Relaxed structures from a DFT study of the reaction AsH3(g) → AsH2* + H* (dissociative adsorption; AsH2 goes to the Ge atom and H to the Si atom) at the two atoms of one dimer (bare Si and bare Ge) on clean Si0.5Ge0.5(001)-2×1, strained to the lattice of Si (−2.0%)

They can include metastable forms and reference structures, such as a clean host or a free molecule. Learned potentials proposed many of the starting structures, and made any amorphous part.

A slab (Ge56H32Si56), relaxed in r2SCAN+rVV10 with the first 64 atoms held:
144
Lattice="15.3748 0 0 0 15.3748 0 0 0 22.5" pbc="T T F"
H 1.922 0.803 6.033
H 5.766 0.766 6
H 9.609 0.803 6.033
H 13.453 0.766 6
H 1.922 3.04 6.033
H 9.609 3.04 6.033
H 5.766 3.078 6
H 13.453 3.078 6
H 1.922 4.647 6.033
H 5.766 4.647 6.033
H 9.609 4.61 6
H 13.453 4.61 6
H 1.922 6.884 6.033
H 5.766 6.884 6.033
H 9.609 6.921 6
H 13.453 6.921 6
H 1.922 8.453 6
H 5.766 8.453 6
H 9.609 8.453 6
H 13.453 8.491 6.033
H 13.453 10.728 6.033
H 1.922 10.765 6
H 5.766 10.765 6
H 9.609 10.765 6
H 1.922 12.335 6.033
H 5.766 12.335 6.033
H 9.609 12.297 6
H 13.453 12.335 6.033
H 1.922 14.571 6.033
H 5.766 14.571 6.033
H 9.609 14.609 6
H 13.453 14.571 6.033
Si 1.922 1.922 7.018
Ge 5.766 1.922 7.018
Si 9.609 1.922 7.018
Ge 13.453 1.922 7.018
Si 1.922 5.766 7.018
Si 5.766 5.766 7.018
Ge 9.609 5.766 7.018
Ge 13.453 5.766 7.018
Ge 1.922 9.609 7.018
Ge 5.766 9.609 7.018
Ge 9.609 9.609 7.018
Si 13.453 9.609 7.018
Si 1.922 13.453 7.018
Si 5.766 13.453 7.018
Ge 9.609 13.453 7.018
Si 13.453 13.453 7.018
Si 0 1.922 8.424
Ge 3.844 1.922 8.424
Si 7.687 1.922 8.424
Ge 11.531 1.922 8.424
Ge 0 5.766 8.424
Si 3.844 5.766 8.424
Ge 7.687 5.766 8.424
Ge 11.531 5.766 8.424
Ge 0 9.609 8.424
Si 3.844 9.609 8.424
Si 7.687 9.609 8.424
Si 11.531 9.609 8.424
Ge 0 13.453 8.424
Ge 3.844 13.453 8.424
Si 7.687 13.453 8.424
Si 11.531 13.453 8.424
Si 7.665 0 9.788
Si 15.319 0.029 9.813
Ge 7.679 3.818 9.836
Si 11.611 3.845 9.827
Ge 15.338 3.814 9.843
Si 3.9 3.868 9.789
Ge 3.826 7.689 9.818
Ge 11.53 7.718 9.848
Si 15.341 7.685 9.825
Ge 3.883 11.502 9.837
Si 7.697 11.528 9.768
Si 11.562 11.531 9.777
Si 15.37 11.533 9.813
Ge 3.831 -0.001 9.87
Ge 7.653 7.714 9.851
Ge 11.549 15.343 9.859
Si 1.849 0.03 11.146
Ge 1.984 3.814 11.145
Si 1.866 7.718 11.141
Si 1.91 11.51 11.118
Si 9.622 11.534 11.075
Si 9.559 15.355 11.146
Ge 9.677 3.811 11.163
Si 9.587 7.735 11.188
Si 13.467 0.002 11.299
Ge 5.753 3.845 11.32
Si 13.451 3.822 11.308
Ge 5.725 7.7 11.347
Ge 13.466 7.707 11.322
Ge 5.842 11.518 11.298
Ge 13.473 11.543 11.27
Ge 5.785 15.365 11.311
Si 9.59 13.419 12.447
Si 1.924 1.895 12.526
Si 9.601 1.871 12.511
Ge 1.92 5.79 12.533
Si 1.906 9.628 12.47
Si 9.603 9.668 12.477
Ge 1.906 13.448 12.49
Ge 9.628 5.794 12.552
Si 13.443 1.914 12.688
Si 13.492 9.635 12.738
Si 13.497 13.476 12.705
Ge 5.719 1.915 12.808
Ge 13.494 5.735 12.782
Ge 5.758 5.766 12.826
Ge 5.765 9.622 12.835
Ge 5.789 13.435 12.807
Ge 0.041 1.858 14.044
Si 0.1 9.536 14.006
Si 3.675 9.704 14.037
Ge 11.467 9.744 14.014
Ge 11.467 13.305 13.975
Ge 7.791 1.783 14.102
Si 3.691 1.998 14.083
Ge 11.468 2.041 14.051
Si 0.101 5.904 14.121
Si 7.833 9.541 14.07
Si 3.743 13.277 14.074
Si 7.841 13.539 14.054
Si 0.049 13.561 14.065
Ge 3.756 5.64 14.219
Ge 11.493 5.607 14.184
Ge 7.777 5.938 14.19
Si 0.958 3.882 14.849
Si 2.798 7.7 14.826
Si 8.73 11.542 14.813
Si 0.948 11.555 14.778
Ge 10.562 7.698 14.919
Ge 2.857 15.311 14.882
Ge 10.547 15.343 14.857
Ge 8.719 3.85 14.981
Si 0.569 7.758 15.527
Si 8.271 7.811 15.643
Si 8.264 15.299 15.601
Si 11.024 3.779 15.68
Ge 3.219 11.488 15.661
Ge 11.009 11.542 15.697
Ge 0.475 15.361 15.691
Ge 3.216 3.745 15.751

A slab (AsGe56H35Si56), relaxed in r2SCAN+rVV10 with the first 64 atoms held:
148
Lattice="15.3748 0 0 0 15.3748 0 0 0 25" pbc="T T F"
H 1.922 0.803 6.033
H 5.766 0.766 6
H 9.609 0.803 6.033
H 13.453 0.766 6
H 1.922 3.04 6.033
H 9.609 3.04 6.033
H 5.766 3.078 6
H 13.453 3.078 6
H 1.922 4.647 6.033
H 5.766 4.647 6.033
H 9.609 4.61 6
H 13.453 4.61 6
H 1.922 6.884 6.033
H 5.766 6.884 6.033
H 9.609 6.921 6
H 13.453 6.921 6
H 1.922 8.453 6
H 5.766 8.453 6
H 9.609 8.453 6
H 13.453 8.491 6.033
H 13.453 10.728 6.033
H 1.922 10.765 6
H 5.766 10.765 6
H 9.609 10.765 6
H 1.922 12.335 6.033
H 5.766 12.335 6.033
H 9.609 12.297 6
H 13.453 12.335 6.033
H 1.922 14.571 6.033
H 5.766 14.571 6.033
H 9.609 14.609 6
H 13.453 14.571 6.033
Si 1.922 1.922 7.018
Ge 5.766 1.922 7.018
Si 9.609 1.922 7.018
Ge 13.453 1.922 7.018
Si 1.922 5.766 7.018
Si 5.766 5.766 7.018
Ge 9.609 5.766 7.018
Ge 13.453 5.766 7.018
Ge 1.922 9.609 7.018
Ge 5.766 9.609 7.018
Ge 9.609 9.609 7.018
Si 13.453 9.609 7.018
Si 1.922 13.453 7.018
Si 5.766 13.453 7.018
Ge 9.609 13.453 7.018
Si 13.453 13.453 7.018
Si 0 1.922 8.424
Ge 3.844 1.922 8.424
Si 7.687 1.922 8.424
Ge 11.531 1.922 8.424
Ge 0 5.766 8.424
Si 3.844 5.766 8.424
Ge 7.687 5.766 8.424
Ge 11.531 5.766 8.424
Ge 0 9.609 8.424
Si 3.844 9.609 8.424
Si 7.687 9.609 8.424
Si 11.531 9.609 8.424
Ge 0 13.453 8.424
Ge 3.844 13.453 8.424
Si 7.687 13.453 8.424
Si 11.531 13.453 8.424
Si 7.671 0 9.789
Si 15.317 0.028 9.816
Ge 7.68 3.818 9.836
Si 11.607 3.845 9.829
Ge 15.334 3.815 9.845
Si 3.899 3.868 9.789
Ge 3.827 7.689 9.819
Ge 11.534 7.715 9.844
Si 15.339 7.686 9.828
Ge 3.882 11.502 9.836
Si 7.696 11.528 9.766
Si 11.561 11.531 9.775
Si 15.365 11.533 9.814
Ge 3.832 -0.001 9.87
Ge 7.66 7.714 9.852
Ge 11.552 15.346 9.855
Si 1.848 0.03 11.147
Ge 1.982 3.815 11.145
Si 1.866 7.719 11.142
Si 1.907 11.512 11.114
Si 9.622 11.533 11.069
Si 9.569 15.355 11.145
Ge 9.675 3.81 11.171
Si 9.598 7.732 11.187
Si 13.463 0 11.303
Ge 5.753 3.844 11.318
Si 13.446 3.821 11.31
Ge 5.728 7.7 11.345
Ge 13.464 7.711 11.326
Ge 5.84 11.519 11.296
Ge 13.467 11.543 11.273
Ge 5.788 15.366 11.31
Si 9.588 13.421 12.432
Si 1.922 1.896 12.526
Si 9.599 1.867 12.516
Ge 1.917 5.791 12.534
Si 1.9 9.633 12.468
Si 9.598 9.662 12.461
Ge 1.901 13.446 12.49
Ge 9.624 5.794 12.557
Si 13.434 1.914 12.691
Si 13.47 9.638 12.746
Si 13.476 13.475 12.712
Ge 5.72 1.915 12.806
Ge 13.483 5.736 12.785
Ge 5.758 5.766 12.822
Ge 5.772 9.622 12.832
Ge 5.797 13.436 12.805
Ge 0.036 1.858 14.042
Si 0.09 9.536 14.001
Si 7.859 9.553 14.031
Si 3.678 9.699 14.025
Ge 11.44 9.765 14.021
Ge 11.443 13.286 13.982
Si 7.869 13.524 14.016
Ge 7.787 1.784 14.107
Si 3.691 2 14.081
Ge 11.462 2.037 14.062
Si 0.095 5.9 14.118
Si 3.747 13.285 14.065
Si 0.039 13.565 14.064
Ge 3.759 5.639 14.219
Ge 11.485 5.613 14.195
Ge 7.771 5.933 14.194
Si 0.955 3.88 14.848
Si 2.794 7.698 14.817
Si 0.929 11.557 14.781
Ge 10.548 7.708 14.914
Ge 2.856 15.314 14.88
Ge 10.538 15.336 14.853
Ge 8.718 3.849 14.989
Si 8.57 11.543 15.048
Si 0.566 7.758 15.516
Si 8.254 7.824 15.618
Ge 3.208 11.49 15.636
Si 8.253 15.282 15.576
Ge 3.213 3.744 15.75
Si 11.022 3.78 15.686
Ge 10.983 11.543 15.732
Ge 0.475 15.362 15.687
H 5.764 11.568 16.889
As 7.264 11.551 17.078
H 7.435 10.38 17.997
H 7.462 12.698 18.02

A slab (AsGe56H35Si56), relaxed in r2SCAN+rVV10 with the first 64 atoms held:
148
Lattice="15.3748 0 0 0 15.3748 0 0 0 25" pbc="T T F"
H 1.922 0.803 6.033
H 5.766 0.766 6
H 9.609 0.803 6.033
H 13.453 0.766 6
H 1.922 3.04 6.033
H 9.609 3.04 6.033
H 5.766 3.078 6
H 13.453 3.078 6
H 1.922 4.647 6.033
H 5.766 4.647 6.033
H 9.609 4.61 6
H 13.453 4.61 6
H 1.922 6.884 6.033
H 5.766 6.884 6.033
H 9.609 6.921 6
H 13.453 6.921 6
H 1.922 8.453 6
H 5.766 8.453 6
H 9.609 8.453 6
H 13.453 8.491 6.033
H 13.453 10.728 6.033
H 1.922 10.765 6
H 5.766 10.765 6
H 9.609 10.765 6
H 1.922 12.335 6.033
H 5.766 12.335 6.033
H 9.609 12.297 6
H 13.453 12.335 6.033
H 1.922 14.571 6.033
H 5.766 14.571 6.033
H 9.609 14.609 6
H 13.453 14.571 6.033
Si 1.922 1.922 7.018
Ge 5.766 1.922 7.018
Si 9.609 1.922 7.018
Ge 13.453 1.922 7.018
Si 1.922 5.766 7.018
Si 5.766 5.766 7.018
Ge 9.609 5.766 7.018
Ge 13.453 5.766 7.018
Ge 1.922 9.609 7.018
Ge 5.766 9.609 7.018
Ge 9.609 9.609 7.018
Si 13.453 9.609 7.018
Si 1.922 13.453 7.018
Si 5.766 13.453 7.018
Ge 9.609 13.453 7.018
Si 13.453 13.453 7.018
Si 0 1.922 8.424
Ge 3.844 1.922 8.424
Si 7.687 1.922 8.424
Ge 11.531 1.922 8.424
Ge 0 5.766 8.424
Si 3.844 5.766 8.424
Ge 7.687 5.766 8.424
Ge 11.531 5.766 8.424
Ge 0 9.609 8.424
Si 3.844 9.609 8.424
Si 7.687 9.609 8.424
Si 11.531 9.609 8.424
Ge 0 13.453 8.424
Ge 3.844 13.453 8.424
Si 7.687 13.453 8.424
Si 11.531 13.453 8.424
Si 7.671 0 9.789
Si 15.316 0.028 9.815
Ge 7.68 3.818 9.837
Si 11.606 3.845 9.83
Ge 15.334 3.814 9.844
Si 3.899 3.868 9.79
Ge 3.827 7.688 9.818
Ge 11.534 7.715 9.845
Si 15.339 7.686 9.827
Ge 3.883 11.502 9.836
Si 7.696 11.528 9.766
Si 11.562 11.531 9.774
Si 15.366 11.533 9.814
Ge 3.832 -0.001 9.87
Ge 7.66 7.714 9.852
Ge 11.553 15.346 9.855
Si 1.848 0.031 11.146
Ge 1.982 3.815 11.144
Si 1.866 7.719 11.141
Si 1.908 11.512 11.115
Si 9.622 11.532 11.068
Si 9.569 15.356 11.144
Ge 9.674 3.81 11.174
Si 9.598 7.733 11.187
Si 13.464 -0.001 11.303
Ge 5.754 3.844 11.32
Si 13.446 3.821 11.31
Ge 5.728 7.699 11.345
Ge 13.464 7.711 11.326
Ge 5.84 11.518 11.296
Ge 13.468 11.544 11.272
Ge 5.788 15.366 11.31
Si 9.589 13.422 12.43
Si 1.921 1.897 12.525
Si 9.597 1.866 12.518
Ge 1.916 5.791 12.533
Si 1.901 9.632 12.467
Si 9.599 9.663 12.461
Ge 1.902 13.448 12.489
Ge 9.622 5.796 12.56
Si 13.434 1.913 12.69
Si 13.472 9.639 12.745
Si 13.478 13.474 12.712
Ge 5.72 1.915 12.808
Ge 13.483 5.736 12.784
Ge 5.759 5.766 12.825
Ge 5.771 9.62 12.831
Ge 5.796 13.437 12.804
Ge 0.035 1.857 14.042
Si 0.092 9.538 14.001
Si 7.859 9.551 14.03
Si 3.677 9.698 14.026
Ge 11.442 9.767 14.02
Ge 11.444 13.285 13.98
Si 7.869 13.527 14.012
Ge 7.785 1.783 14.111
Si 3.69 1.998 14.081
Ge 11.463 2.037 14.063
Si 0.094 5.9 14.118
Si 3.747 13.282 14.066
Si 0.042 13.562 14.063
Ge 3.757 5.639 14.217
Ge 11.485 5.613 14.194
Ge 7.77 5.937 14.201
Si 0.954 3.879 14.848
Si 2.793 7.697 14.817
Si 0.941 11.556 14.778
Ge 10.553 7.709 14.915
Ge 2.855 15.312 14.879
Ge 10.54 15.335 14.853
Ge 8.718 3.85 14.99
Si 8.561 11.543 15.044
Si 0.566 7.758 15.515
Si 8.26 7.831 15.623
Ge 3.216 11.488 15.642
Si 8.255 15.276 15.578
Ge 3.211 3.744 15.749
Si 11.021 3.781 15.685
Ge 10.973 11.544 15.729
Ge 0.474 15.36 15.686
As 7.267 11.563 17.105
H 6.396 10.369 17.347
H 6.279 12.678 17.26
H 7.988 11.649 18.419

A slab (AsGe56H35Si56), relaxed in r2SCAN+rVV10 with the first 64 atoms held:
148
Lattice="15.3748 0 0 0 15.3748 0 0 0 25" pbc="T T F"
H 1.922 0.803 6.033
H 5.766 0.766 6
H 9.609 0.803 6.033
H 13.453 0.766 6
H 1.922 3.04 6.033
H 9.609 3.04 6.033
H 5.766 3.078 6
H 13.453 3.078 6
H 1.922 4.647 6.033
H 5.766 4.647 6.033
H 9.609 4.61 6
H 13.453 4.61 6
H 1.922 6.884 6.033
H 5.766 6.884 6.033
H 9.609 6.921 6
H 13.453 6.921 6
H 1.922 8.453 6
H 5.766 8.453 6
H 9.609 8.453 6
H 13.453 8.491 6.033
H 13.453 10.728 6.033
H 1.922 10.765 6
H 5.766 10.765 6
H 9.609 10.765 6
H 1.922 12.335 6.033
H 5.766 12.335 6.033
H 9.609 12.297 6
H 13.453 12.335 6.033
H 1.922 14.571 6.033
H 5.766 14.571 6.033
H 9.609 14.609 6
H 13.453 14.571 6.033
Si 1.922 1.922 7.018
Ge 5.766 1.922 7.018
Si 9.609 1.922 7.018
Ge 13.453 1.922 7.018
Si 1.922 5.766 7.018
Si 5.766 5.766 7.018
Ge 9.609 5.766 7.018
Ge 13.453 5.766 7.018
Ge 1.922 9.609 7.018
Ge 5.766 9.609 7.018
Ge 9.609 9.609 7.018
Si 13.453 9.609 7.018
Si 1.922 13.453 7.018
Si 5.766 13.453 7.018
Ge 9.609 13.453 7.018
Si 13.453 13.453 7.018
Si 0 1.922 8.424
Ge 3.844 1.922 8.424
Si 7.687 1.922 8.424
Ge 11.531 1.922 8.424
Ge 0 5.766 8.424
Si 3.844 5.766 8.424
Ge 7.687 5.766 8.424
Ge 11.531 5.766 8.424
Ge 0 9.609 8.424
Si 3.844 9.609 8.424
Si 7.687 9.609 8.424
Si 11.531 9.609 8.424
Ge 0 13.453 8.424
Ge 3.844 13.453 8.424
Si 7.687 13.453 8.424
Si 11.531 13.453 8.424
Si 7.67 0 9.79
Si 15.316 0.029 9.815
Ge 7.679 3.818 9.834
Si 11.61 3.845 9.824
Ge 15.333 3.814 9.843
Si 3.896 3.868 9.787
Ge 3.828 7.689 9.818
Ge 11.535 7.722 9.845
Si 15.34 7.685 9.827
Ge 3.883 11.501 9.837
Si 7.698 11.528 9.769
Si 11.558 11.531 9.779
Si 15.367 11.533 9.814
Ge 7.661 7.714 9.853
Ge 11.55 15.341 9.858
Ge 3.831 15.373 9.87
Si 1.847 0.029 11.147
Ge 1.98 3.814 11.143
Si 1.867 7.718 11.142
Si 1.909 11.511 11.117
Si 9.62 11.535 11.082
Si 9.566 15.357 11.15
Ge 9.677 3.816 11.157
Si 9.601 7.739 11.189
Si 13.463 0.004 11.303
Ge 5.749 3.843 11.313
Si 13.446 3.821 11.308
Ge 5.728 7.699 11.345
Ge 13.465 7.705 11.325
Ge 5.842 11.516 11.299
Ge 13.469 11.543 11.272
Ge 5.786 15.363 11.31
Si 1.919 1.897 12.525
Si 9.602 1.876 12.502
Ge 1.912 5.788 12.532
Ge 9.624 5.802 12.536
Si 1.905 9.629 12.469
Si 9.602 9.668 12.486
Ge 1.904 13.448 12.491
Si 9.588 13.423 12.453
Si 13.423 1.916 12.692
Si 13.485 9.635 12.74
Si 13.489 13.477 12.707
Ge 5.719 1.914 12.802
Ge 13.471 5.732 12.785
Ge 5.758 5.762 12.817
Ge 5.769 9.619 12.835
Ge 5.79 13.433 12.806
Ge 0.031 1.854 14.039
Si 0.096 9.539 14.002
Si 3.677 9.703 14.033
Ge 11.463 9.743 14.028
Ge 11.462 13.311 13.985
Ge 7.806 1.782 14.063
Si 3.691 1.991 14.076
Ge 11.45 2.066 14.061
Si 0.088 5.903 14.115
Ge 7.801 5.913 14.135
Si 7.83 9.526 14.082
Si 3.744 13.274 14.074
Si 7.838 13.529 14.06
Si 0.044 13.561 14.066
Ge 3.757 5.642 14.21
Ge 11.468 5.581 14.186
Si 0.939 3.879 14.85
Si 2.794 7.7 14.817
Si 8.727 11.53 14.822
Si 0.946 11.556 14.778
Ge 10.559 7.687 14.912
Ge 2.855 15.306 14.88
Ge 10.542 15.356 14.851
Ge 8.615 3.831 15.143
Si 0.566 7.757 15.515
Si 8.265 7.772 15.626
Si 8.257 15.308 15.582
Ge 3.202 3.743 15.731
Si 11.023 3.779 15.734
Ge 3.218 11.486 15.658
Ge 11.006 11.545 15.702
Ge 0.473 15.361 15.687
H 5.824 3.739 17.141
As 7.323 3.761 17.31
H 7.507 2.599 18.241
H 7.465 4.898 18.279
